Relaxed structures from a DFT study of the reaction O-H* + SiH3(NSi2H6) → O-SiH3* + disilazane (first ligand exchange) on hydroxylated monoclinic HfO2(-111), with 2.3 terminal OH and 2.3 bridging OH per nm²

They can include metastable forms and reference structures, such as a clean host or a free molecule. Learned potentials proposed many of the starting structures, and made any amorphous part.

A slab (H14Hf36O78Si), relaxed in r2SCAN+rVV10 with the first 45 atoms held:
129
Lattice="11.8704 0 0 -4.9449 11.0328 0 0 0 27.5" pbc="T T F"
H 5.751 0.775 6.004
H 0.148 4.439 6
H 6.411 8.122 6.001
O 6.536 0.742 6.556
O 0.933 4.409 6.553
O 7.196 8.091 6.554
H 7.313 2.317 6.789
H 1.708 5.995 6.787
H -3.897 9.674 6.787
O 7.827 3.063 7.194
O 2.221 6.74 7.193
O -3.384 10.418 7.194
O 10.59 0.437 7.717
O 4.985 4.115 7.717
O -0.62 7.793 7.717
O 4.18 0.523 7.891
O -1.425 4.201 7.891
O 4.84 7.878 7.891
O 1.743 1.992 8.309
Hf 9.5 2.307 8.263
O 8.008 5.67 8.308
Hf 3.895 5.984 8.263
O 2.403 9.348 8.307
Hf -1.71 9.662 8.263
Hf 6.26 0.164 8.485
O 8.253 0.694 8.528
Hf 3.756 2.563 8.468
Hf 0.655 3.841 8.484
O 2.648 4.372 8.528
Hf -1.849 6.241 8.467
Hf 6.92 7.519 8.484
O -2.957 8.05 8.527
Hf 4.416 9.918 8.467
Hf 0.508 0.409 8.787
Hf 6.774 4.087 8.787
Hf 1.168 7.764 8.787
O 5.817 2.115 9.188
O 0.213 5.793 9.187
O 6.478 9.47 9.187
O -0.555 2.245 9.378
O 5.71 5.923 9.378
O 0.105 9.6 9.378
O 8.502 3.201 9.728
O 2.897 6.879 9.728
O -2.708 10.556 9.728
O 3.699 2.771 10.433
O -1.906 6.448 10.438
O 4.363 10.121 10.436
O 6.614 0.146 10.784
O 1.005 3.83 10.786
O 7.278 7.507 10.794
O 0.207 0.296 10.942
O 6.47 3.977 10.938
O 0.864 7.655 10.94
Hf 5.49 1.978 11.295
Hf -0.118 5.657 11.303
Hf 6.153 9.331 11.297
Hf -0.267 2.278 11.546
Hf 5.998 5.956 11.545
Hf 0.393 9.633 11.545
O 4.221 0.416 11.607
O -1.381 4.088 11.619
O 4.886 7.769 11.615
O 9.627 1.676 11.676
O 4.021 5.362 11.678
O -1.586 9.038 11.689
Hf 8.511 3.489 11.751
Hf 2.905 7.173 11.752
Hf -2.698 10.856 11.751
Hf 8.36 0.115 11.988
Hf 2.753 3.799 11.985
Hf -2.842 7.467 12
O 1.768 1.803 12.349
O 8.033 5.466 12.356
O 2.435 9.147 12.355
O 7.235 1.946 12.498
O 1.63 5.63 12.505
O -3.972 9.304 12.524
O 4.548 3.01 12.845
O -1.061 6.672 12.865
O 5.216 10.354 12.856
O -0.281 2.529 13.579
O 5.986 6.224 13.576
O 0.407 9.929 13.564
O 8.8 3.507 13.913
O 3.196 7.204 13.924
O -2.418 10.91 13.913
O 2.423 3.663 14.084
O -3.192 7.322 14.101
O 3.09 11.017 14.085
Hf 1.47 1.691 14.513
Hf 7.736 5.347 14.504
Hf 2.126 9.04 14.512
O 5.599 1.405 14.731
Hf 7.591 1.926 14.806
Hf 4.493 3.22 14.809
O -0.011 5.066 14.756
Hf 1.98 5.607 14.81
Hf -1.118 6.878 14.846
O 6.265 8.75 14.791
Hf -3.614 9.292 14.778
Hf 5.154 10.568 14.82
O 0.25 0.09 15.027
Hf -1.263 3.46 15.042
O 6.505 3.774 15.002
Hf 5.001 7.144 15.036
O 0.899 7.453 15.003
Hf -0.594 10.845 15.025
O -1.524 8.948 15.28
O 9.666 1.563 15.415
O 4.059 5.251 15.406
O 3.267 1.674 15.572
O -2.356 5.301 15.561
O 3.919 9.021 15.572
O 0.418 2.714 16.103
O 6.675 6.374 16.105
O 1.068 10.075 16.094
H 0.931 3.463 16.507
H 7.197 7.109 16.497
H 1.582 10.818 16.508
O 7.297 1.342 16.73
O 1.704 5.012 16.733
O -3.703 8.653 16.734
H 8.075 1.309 17.293
H 2.487 4.975 17.289
H -1.536 7.286 17.275
Si -2.454 8.394 17.743
H -1.611 9.596 17.981
H -2.985 7.916 19.046

A slab (H14Hf36O78Si), relaxed in r2SCAN+rVV10 with the first 45 atoms held:
129
Lattice="11.8704 0 0 -4.9449 11.0328 0 0 0 27.5" pbc="T T F"
H 5.751 0.775 6.004
H 0.148 4.439 6
H 6.411 8.122 6.001
O 6.536 0.742 6.556
O 0.933 4.409 6.553
O 7.196 8.091 6.554
H 7.313 2.317 6.789
H 1.708 5.995 6.787
H -3.897 9.674 6.787
O 7.827 3.063 7.194
O 2.221 6.74 7.193
O -3.384 10.418 7.194
O 10.59 0.437 7.717
O 4.985 4.115 7.717
O -0.62 7.793 7.717
O 4.18 0.523 7.891
O -1.425 4.201 7.891
O 4.84 7.878 7.891
O 1.743 1.992 8.309
Hf 9.5 2.307 8.263
O 8.008 5.67 8.308
Hf 3.895 5.984 8.263
O 2.403 9.348 8.307
Hf -1.71 9.662 8.263
Hf 6.26 0.164 8.485
O 8.253 0.694 8.528
Hf 3.756 2.563 8.468
Hf 0.655 3.841 8.484
O 2.648 4.372 8.528
Hf -1.849 6.241 8.467
Hf 6.92 7.519 8.484
O -2.957 8.05 8.527
Hf 4.416 9.918 8.467
Hf 0.508 0.409 8.787
Hf 6.774 4.087 8.787
Hf 1.168 7.764 8.787
O 5.817 2.116 9.188
O 0.213 5.793 9.187
O 6.478 9.47 9.187
O -0.556 2.245 9.378
O 5.71 5.923 9.378
O 0.104 9.6 9.378
O 8.502 3.201 9.728
O 2.897 6.879 9.728
O -2.708 10.556 9.728
O 3.698 2.765 10.431
O -1.909 6.452 10.437
O 4.362 10.123 10.434
O 6.61 0.143 10.788
O 1.008 3.824 10.783
O 7.283 7.506 10.798
O 0.208 0.294 10.943
O 6.475 3.983 10.938
O 0.863 7.66 10.944
Hf 5.493 1.977 11.291
Hf -0.118 5.656 11.299
Hf 6.151 9.33 11.292
Hf -0.267 2.274 11.54
Hf 6 5.962 11.545
O 4.22 0.416 11.621
O -1.382 4.082 11.602
O 4.885 7.77 11.603
Hf 0.391 9.636 11.58
O 9.628 1.67 11.677
Hf 8.513 3.486 11.75
O 4.025 5.367 11.678
O -1.587 9.035 11.701
Hf 2.902 7.179 11.75
Hf -2.691 10.85 11.752
Hf 8.355 0.114 11.985
Hf 2.757 3.807 11.969
Hf -2.832 7.461 12.013
O 1.78 1.792 12.353
O 8.036 5.469 12.368
O 2.433 9.152 12.361
O 7.23 1.944 12.493
O 1.631 5.638 12.494
O -3.977 9.304 12.522
O 4.56 3.022 12.831
O -1.067 6.641 12.858
O 5.202 10.33 12.859
O -0.274 2.534 13.565
O 5.997 6.26 13.582
O 0.387 9.915 13.6
O 8.806 3.485 13.896
O 3.209 7.199 13.915
O -2.399 10.884 13.962
O 2.435 3.689 14.053
O -3.153 7.341 14.138
O 3.087 11.031 14.086
Hf 1.477 1.701 14.501
Hf 7.749 5.351 14.498
Hf 2.093 9.039 14.513
O 0.014 5.023 14.75
O 5.608 1.449 14.757
Hf 7.596 1.937 14.808
Hf 4.504 3.265 14.787
Hf 2.001 5.603 14.808
O 6.265 8.771 14.845
Hf -3.68 9.324 14.761
Hf 5.122 10.58 14.817
Hf -1.085 6.767 14.867
O 0.216 0.119 14.955
Hf -1.263 3.42 15.045
O 6.519 3.801 14.988
Hf 4.991 7.15 15.044
O 0.919 7.415 15.017
Hf -0.596 10.951 15.107
O -1.369 8.883 15.321
O 9.667 1.558 15.426
O 4.074 5.275 15.421
O 3.271 1.767 15.528
O 9.52 5.222 15.548
O 3.911 9.017 15.562
O 0.43 2.694 16.096
O 6.7 6.382 16.11
O 1.114 10.091 16.09
H 0.944 3.446 16.499
H 1.625 10.807 16.542
H 7.239 7.041 16.578
O 7.318 1.391 16.742
O 1.721 4.972 16.72
O -3.455 8.91 16.732
H -1.534 7.262 16.918
H -1.498 10.524 16.854
Si -1.834 8.842 16.962
H 8.092 1.378 17.31
H 2.489 4.941 17.296
H -1.297 8.947 18.339

A slab (H14Hf36O78Si), relaxed in r2SCAN+rVV10 with the first 45 atoms held:
129
Lattice="11.8704 0 0 -4.9449 11.0328 0 0 0 27.5" pbc="T T F"
H 5.751 0.775 6.004
H 0.148 4.439 6
H 6.411 8.122 6.001
O 6.536 0.742 6.556
O 0.933 4.409 6.553
O 7.196 8.091 6.554
H 7.313 2.317 6.789
H 1.708 5.995 6.787
H -3.897 9.674 6.787
O 7.827 3.063 7.194
O 2.221 6.74 7.193
O -3.384 10.418 7.194
O 10.59 0.437 7.717
O 4.985 4.115 7.717
O -0.62 7.793 7.717
O 4.18 0.523 7.891
O -1.425 4.201 7.891
O 4.84 7.878 7.891
O 1.743 1.992 8.309
Hf 9.5 2.307 8.263
O 8.008 5.67 8.308
Hf 3.895 5.984 8.263
O 2.403 9.348 8.307
Hf -1.71 9.662 8.263
Hf 6.26 0.164 8.485
O 8.253 0.694 8.528
Hf 3.756 2.563 8.468
Hf 0.655 3.841 8.484
O 2.648 4.372 8.528
Hf -1.849 6.241 8.467
Hf 6.92 7.519 8.484
O -2.957 8.05 8.527
Hf 4.416 9.918 8.467
Hf 0.508 0.409 8.787
Hf 6.774 4.087 8.787
Hf 1.168 7.764 8.787
O 5.817 2.116 9.188
O 0.213 5.793 9.187
O 6.478 9.47 9.187
O -0.556 2.245 9.378
O 5.71 5.923 9.378
O 0.104 9.6 9.378
O 8.502 3.201 9.728
O 2.897 6.879 9.728
O -2.708 10.556 9.728
O 3.708 2.787 10.427
O -1.911 6.451 10.434
O 4.371 10.132 10.442
O 6.622 0.14 10.799
O 1.008 3.839 10.774
O 7.285 7.524 10.807
O 0.201 0.29 10.949
O 6.47 3.981 10.939
O 0.862 7.663 10.945
Hf 5.497 1.975 11.29
Hf -0.112 5.654 11.282
Hf 6.155 9.335 11.299
Hf -0.269 2.284 11.537
O 4.22 0.416 11.556
O -1.388 4.083 11.588
Hf 5.998 5.966 11.553
O 4.881 7.77 11.574
Hf 0.376 9.642 11.596
O 9.634 1.657 11.709
O 4.037 5.372 11.709
O -1.601 9.035 11.691
Hf -2.69 10.87 11.738
Hf 8.511 3.479 11.752
Hf 2.902 7.187 11.755
Hf 8.353 0.102 12.002
Hf 2.76 3.813 11.966
Hf -2.848 7.469 12.009
O 1.771 1.826 12.313
O 8.028 5.454 12.352
O 2.414 9.152 12.375
O 7.229 1.944 12.508
O 1.632 5.643 12.492
O -3.972 9.319 12.579
O 4.55 2.988 12.834
O -1.074 6.64 12.835
O 5.194 10.255 12.894
O -0.262 2.583 13.558
O 6.035 6.349 13.59
O 0.363 9.942 13.621
O -2.338 10.953 13.838
O 8.813 3.506 13.919
O 3.229 7.214 13.923
O 2.449 3.697 14.054
O -3.216 7.312 14.107
O 3.086 11.028 14.096
Hf 1.498 1.723 14.461
Hf 7.77 5.347 14.486
Hf 2.083 9.063 14.52
O 0.241 0.146 14.818
O 5.564 1.388 14.826
Hf 7.561 1.91 14.82
Hf 4.507 3.222 14.792
O 0.025 5.034 14.759
Hf 2.006 5.615 14.808
Hf -1.1 6.831 14.789
Hf -3.521 9.378 14.75
Hf 5.175 10.585 14.839
Hf -1.249 3.446 15.043
O 6.512 3.772 14.961
O 0.919 7.43 14.994
Hf 5 7.185 15.065
O -1.501 8.791 15.169
O 6.398 8.805 15.174
Hf -0.717 10.827 15.196
O 9.68 1.552 15.426
O 4.097 5.289 15.422
O 3.925 9.03 15.535
O 3.248 1.765 15.57
O -2.336 5.291 15.581
O 0.435 2.676 16.1
O 6.725 6.252 16.117
O 1.049 10.054 16.143
O -2.599 10.419 16.441
H 0.957 3.424 16.495
H 1.563 10.793 16.551
O 1.743 4.985 16.727
O 7.331 1.37 16.765
H 1.911 0.135 16.864
H 8.144 1.319 17.275
H 2.54 4.952 17.264
H 4.953 7.052 17.586
Si 6.218 6.218 17.659
H 5.857 4.87 18.156
H 7.157 6.891 18.585

A molecule (H7NSi2), relaxed in r2SCAN+rVV10:
10
H7NSi2
H -0.067 0.521 -1.559
Si 0.015 1.439 0.6
N 0.024 0.205 -0.603
Si -0.009 -1.505 -0.387
H -1.268 2.188 0.644
H 0.226 0.771 1.906
H 1.095 2.43 0.361
H -1.383 -2.073 -0.337
H 0.701 -2.151 -1.518
H 0.666 -1.824 0.892
